Relaxed structures: P4/nmm ThOS(001) on Fm-3m CaS(100)

5 cells of ThOS(001) on 5 of CaS(100), with [1-20] along [01-3]; the film is strained by +1.3% and +1.3% in the plane and −1.2% along its normal. The learned potential PET-MAD placed the film on the substrate, for up to three pairs of terminations. DFT then relaxed up to 6 Å on each side of the interface, with the rest of the substrate held and the rest of the film rigid, and the same atoms of each slab alone.

The interface (35 Ca, 40 O, 75 S and 40 Th atoms), relaxed in r2SCAN+rVV10:
190
Lattice="4.0193 8.0386 0 -8.0386 4.0193 0 0 0 60.48" pbc="T T F"
S -2.006 2.008 7.715
S -6.026 6.027 7.715
S -2.006 6.027 7.715
S 2.013 6.027 7.715
S -2.006 10.046 7.715
Ca -4.016 4.017 7.796
Ca 0.003 4.017 7.796
Ca -4.016 8.036 7.796
Ca 0.003 8.036 7.796
Ca -4.016 12.055 7.796
S 0 -0.001 10.59
Ca -2.007 2.009 10.555
S -4.019 4.019 10.59
S 0 4.019 10.59
Ca -6.027 6.028 10.555
Ca -2.007 6.028 10.555
Ca 2.012 6.028 10.555
S -4.019 8.038 10.59
S 0 8.038 10.59
Ca -2.007 10.047 10.555
Ca 0 0 13.412
S -2.01 2.01 13.412
Ca -4.019 4.019 13.412
Ca 0 4.019 13.412
S -6.029 6.029 13.412
S -2.01 6.029 13.412
S 2.01 6.029 13.412
Ca -4.019 8.039 13.412
Ca 0 8.039 13.412
S -2.01 10.048 13.412
S 0 0 16.255
Ca -2.01 2.01 16.255
S -4.019 4.019 16.255
S 0 4.019 16.255
Ca -6.029 6.029 16.255
Ca -2.01 6.029 16.255
Ca 2.01 6.029 16.255
S -4.019 8.039 16.255
S 0 8.039 16.255
Ca -2.01 10.048 16.255
Ca 0 0 19.097
S -2.01 2.01 19.097
Ca -4.019 4.019 19.097
Ca 0 4.019 19.097
S -6.029 6.029 19.097
S -2.01 6.029 19.097
S 2.01 6.029 19.097
Ca -4.019 8.039 19.097
Ca 0 8.039 19.097
S -2.01 10.048 19.097
Ca -2.001 1.992 21.949
S -8.025 4.027 21.934
S -4.019 4.019 21.93
S -0.014 4.012 21.934
Ca -6.037 6.047 21.948
Ca -1.992 6.038 21.949
Ca 2.01 6.029 21.93
S -4.012 8.025 21.933
S -0.007 8.053 21.934
Ca -2.027 10.04 21.949
Ca -4.019 4.02 24.648
S 2.01 6.029 24.685
S -2.013 1.975 24.821
Ca -8.017 4.016 24.754
Ca -0.022 4.025 24.754
S -1.975 6.027 24.819
S -6.025 6.064 24.817
Ca -4.024 8.018 24.755
Ca 0.005 8.061 24.753
S -2.045 10.053 24.818
S -1.122 3.697 27.864
S -6.921 4.369 27.865
S -3.686 6.935 27.864
S -0.34 9.174 27.866
S 2.005 6.046 28.01
Th -1.605 0.81 28.997
Th 1.597 3.24 28.999
Th -0.799 6.453 28.998
Th -3.228 9.655 28.998
Th -4.024 4.035 29.068
O -0.003 2.025 30.33
O -2.81 2.447 30.31
O -5.611 2.822 30.311
O -2.434 5.248 30.31
O -5.235 5.623 30.31
O -2.013 8.054 30.33
O 0.384 4.835 30.364
O 0.796 7.667 30.364
O -4.823 8.442 30.363
O -4.41 11.273 30.364
Th 2.006 6.045 31.638
Th -1.197 3.635 31.66
Th -6.849 4.435 31.66
Th -3.623 6.86 31.66
Th -0.404 9.248 31.66
S -1.611 0.819 32.726
S 1.604 3.231 32.726
S -4.023 4.035 32.726
S -0.807 6.446 32.726
S -3.219 9.662 32.726
S -1.208 3.634 34.589
S -6.835 4.438 34.589
S 2.007 6.046 34.589
S -3.62 6.849 34.589
S -0.405 9.261 34.589
Th -1.611 0.818 35.665
Th 1.604 3.23 35.665
Th -4.023 4.034 35.665
Th -0.807 6.445 35.665
Th -3.219 9.661 35.665
O -0.004 2.025 36.995
O -2.818 2.426 36.994
O -5.631 2.829 36.995
O 0.398 4.838 36.994
O -2.415 5.24 36.995
O -5.229 5.642 36.994
O 3.613 7.25 36.994
O 0.8 7.652 36.995
O -2.014 8.054 36.994
O -4.827 8.456 36.995
Th -1.208 3.633 38.322
Th -6.835 4.437 38.322
Th 2.007 6.045 38.322
Th -3.62 6.849 38.322
Th -0.405 9.26 38.322
S -1.611 0.819 39.399
S 1.604 3.231 39.399
S -4.023 4.035 39.399
S -0.807 6.446 39.399
S -3.219 9.662 39.399
S -1.208 3.634 41.262
S -6.835 4.438 41.262
S 2.007 6.046 41.262
S -3.62 6.849 41.262
S -0.405 9.261 41.262
Th -1.611 0.818 42.338
Th 1.604 3.23 42.338
Th -4.023 4.034 42.338
Th -0.807 6.445 42.338
Th -3.219 9.661 42.338
O -0.004 2.025 43.668
O -2.818 2.426 43.667
O -5.631 2.829 43.668
O 0.398 4.838 43.667
O -2.415 5.24 43.668
O -5.229 5.642 43.667
O 3.613 7.25 43.667
O 0.8 7.652 43.668
O -2.014 8.054 43.667
O -4.827 8.456 43.668
Th -1.208 3.633 44.995
Th -6.835 4.437 44.995
Th 2.007 6.045 44.995
Th -3.62 6.849 44.995
Th -0.405 9.26 44.995
S -1.611 0.819 46.072
S 1.604 3.231 46.072
S -4.023 4.035 46.072
S -0.807 6.446 46.072
S -3.219 9.662 46.072
S -1.208 3.634 47.935
S -6.835 4.438 47.935
S 2.007 6.046 47.935
S -3.62 6.849 47.935
S -0.405 9.261 47.935
Th -1.612 0.818 49.007
Th 1.604 3.23 49.007
Th -4.023 4.034 49.007
Th -0.808 6.445 49.007
Th -3.22 9.661 49.007
O -0.001 2.024 50.324
O -2.816 2.426 50.324
O -5.628 2.828 50.324
O 0.399 4.838 50.324
O -2.413 5.24 50.324
O -5.228 5.642 50.324
O 3.615 7.25 50.324
O 0.802 7.651 50.324
O -2.012 8.053 50.324
O -4.824 8.455 50.324
Th -1.21 3.629 51.626
Th -6.837 4.433 51.626
Th 2.005 6.041 51.626
Th -3.622 6.845 51.626
Th -0.406 9.256 51.626
S -1.613 0.822 52.74
S 1.602 3.233 52.74
S -4.025 4.037 52.74
S -0.81 6.449 52.74
S -3.221 9.664 52.74

The strained slab of P4/nmm ThOS(001) alone (40 O, 40 S and 40 Th atoms), relaxed in r2SCAN+rVV10:
120
Lattice="4.0193 8.0386 0 -8.0386 4.0193 0 0 0 38.4" pbc="T T F"
S -1.211 3.635 6.751
S -6.838 4.439 6.752
S 2.004 6.047 6.752
S -3.623 6.852 6.751
S -0.407 9.263 6.751
Th -1.613 0.82 7.884
Th 1.602 3.231 7.883
Th -4.026 4.035 7.883
Th -0.81 6.447 7.884
Th -3.221 9.662 7.883
O -0.005 2.027 9.209
O -2.818 2.429 9.21
O -5.632 2.831 9.21
O 0.396 4.84 9.21
O -2.416 5.243 9.21
O -5.231 5.644 9.209
O 3.612 7.252 9.209
O 0.799 7.654 9.21
O -2.015 8.056 9.21
O -4.828 8.458 9.21
Th -1.211 3.634 10.527
Th -6.838 4.438 10.527
Th 2.005 6.046 10.527
Th -3.623 6.85 10.527
Th -0.407 9.261 10.527
S -1.613 0.821 11.597
S 1.602 3.233 11.597
S -4.024 4.037 11.597
S -0.809 6.449 11.597
S -3.221 9.664 11.597
S -1.21 3.636 13.46
S -6.837 4.44 13.46
S 2.005 6.048 13.46
S -3.622 6.852 13.46
S -0.406 9.263 13.46
Th -1.613 0.821 14.535
Th 1.602 3.232 14.535
Th -4.025 4.036 14.535
Th -0.809 6.447 14.535
Th -3.221 9.663 14.535
O -0.006 2.027 15.865
O -2.819 2.429 15.864
O -5.633 2.831 15.865
O 0.396 4.841 15.864
O -2.417 5.243 15.865
O -5.231 5.644 15.864
O 3.611 7.252 15.864
O 0.798 7.654 15.865
O -2.016 8.056 15.864
O -4.829 8.458 15.865
Th -1.21 3.636 17.193
Th -6.837 4.439 17.193
Th 2.005 6.047 17.193
Th -3.622 6.851 17.193
Th -0.406 9.263 17.193
S -1.613 0.821 18.27
S 1.602 3.233 18.27
S -4.024 4.037 18.27
S -0.809 6.449 18.27
S -3.221 9.664 18.27
S -1.21 3.636 20.133
S -6.837 4.44 20.133
S 2.005 6.048 20.133
S -3.622 6.852 20.133
S -0.406 9.263 20.133
Th -1.613 0.821 21.209
Th 1.602 3.232 21.209
Th -4.025 4.036 21.209
Th -0.809 6.447 21.209
Th -3.221 9.663 21.209
O -0.006 2.027 22.539
O -2.819 2.429 22.537
O -5.633 2.831 22.539
O 0.396 4.841 22.537
O -2.417 5.243 22.539
O -5.231 5.644 22.537
O 3.611 7.252 22.537
O 0.798 7.654 22.539
O -2.016 8.056 22.537
O -4.829 8.458 22.539
Th -1.21 3.636 23.866
Th -6.837 4.439 23.866
Th 2.005 6.047 23.866
Th -3.622 6.851 23.866
Th -0.406 9.263 23.866
S -1.613 0.821 24.943
S 1.602 3.233 24.943
S -4.024 4.037 24.943
S -0.809 6.449 24.943
S -3.221 9.664 24.943
S -1.21 3.636 26.806
S -6.837 4.44 26.806
S 2.005 6.048 26.806
S -3.622 6.852 26.806
S -0.406 9.263 26.806
Th -1.613 0.821 27.878
Th 1.602 3.232 27.878
Th -4.025 4.036 27.878
Th -0.81 6.448 27.878
Th -3.221 9.663 27.878
O -0.003 2.027 29.195
O -2.818 2.429 29.195
O -5.63 2.83 29.195
O 0.398 4.84 29.195
O -2.415 5.242 29.195
O -5.229 5.644 29.195
O 3.613 7.252 29.195
O 0.801 7.654 29.195
O -2.014 8.056 29.195
O -4.826 8.457 29.195
Th -1.212 3.632 30.497
Th -6.839 4.435 30.497
Th 2.003 6.043 30.497
Th -3.623 6.847 30.497
Th -0.408 9.259 30.497
S -1.615 0.824 31.611
S 1.6 3.236 31.611
S -4.027 4.039 31.611
S -0.811 6.451 31.611
S -3.223 9.666 31.611
